Relaxed surfaces of Ca2Ge3O8 (C2/m)

Miller indices refer to the conventional cell with roughly a = 11.1 Å, b = 5.9 Å, c = 4.9 Å, beta = 110.2°. A slab's termination, or an adsorbate's site, needn't be the most stable one. Unless it was free, the lattice is the bulk crystal's, which may come from another functional.

A (31-1) slab (12 Ca, 18 Ge and 48 O atoms), relaxed in r2SCAN with the first 26 atoms held:
78
Lattice="6.7069 0 0 0.3777 7.6573 0 0 0 31.9549" pbc="T T F"
O 2.399 3.992 13.401
O 6.304 3.476 13.461
Ge 0.797 4.864 13.81
O 6.126 6.118 13.962
O 1.89 6.549 14.177
Ge 0 0 14.505
Ca 3.085 2.135 14.517
Ca 3.999 5.522 14.493
O 5.194 1.109 14.833
O 0.959 1.539 15.048
Ge 6.288 2.794 15.199
O 0.781 4.181 15.548
O 4.685 3.666 15.608
O 6.907 7.261 16.347
O 4.104 6.746 16.407
Ge 4.926 0.476 16.756
O 3.549 1.73 16.907
O 6.02 2.161 17.122
Ca 1.422 1.134 17.438
Ge 4.507 3.269 17.45
Ca 0.886 5.405 17.462
O 2.995 4.378 17.778
O 5.466 4.809 17.993
Ge 4.088 6.063 18.145
O 5.288 7.451 18.493
O 2.486 6.935 18.554
O 0.537 5.248 7.518
O 4.407 4.667 7.615
O 4.396 7.306 7.902
Ge 5.718 5.891 8.123
Ca 2.176 6.657 8.475
Ca 1.118 3.421 8.649
O 6.674 7.456 8.741
Ge 4.878 0.92 8.85
O 3.25 2.173 8.939
O 5.73 2.513 8.956
Ge 4.299 3.818 9.211
O 2.746 4.787 9.708
O 5.584 5.047 9.79
O 1.84 0.174 10.496
O 4.552 0.714 10.605
Ge 2.929 1.613 10.895
O 1.559 2.878 10.99
O 4.039 3.212 11.223
Ca 6.174 2.263 11.578
Ge 2.586 4.396 11.551
Ca 5.702 6.468 11.567
O 1.08 5.5 11.895
O 3.55 5.923 12.103
Ge 2.152 7.172 12.246
O 2.896 0.937 12.631
O 0.164 0.388 12.652
O 1.611 2.333 19.324
O 4.343 2.881 19.303
Ge 2.733 3.755 19.709
O 1.335 5.004 19.852
O 3.805 5.427 20.06
Ca 5.04 1.006 20.377
Ca 5.89 4.459 20.388
Ge 2.299 6.531 20.404
O 0.468 0.057 20.732
O 2.948 0.391 20.965
Ge 1.579 1.656 21.059
O 6.662 2.556 21.35
O 2.668 3.095 21.459
O 6.008 5.88 22.165
O 2.139 6.139 22.247
Ge 0.586 7.109 22.744
O 5.484 0.756 22.999
O 1.257 1.097 23.016
Ge 6.336 2.349 23.104
O 4.918 3.471 23.213
Ca 3.767 7.506 23.306
Ca 2.709 4.27 23.48
Ge 5.874 5.036 23.832
O 0.489 3.621 24.053
O 0.478 6.26 24.34
O 4.348 5.679 24.437
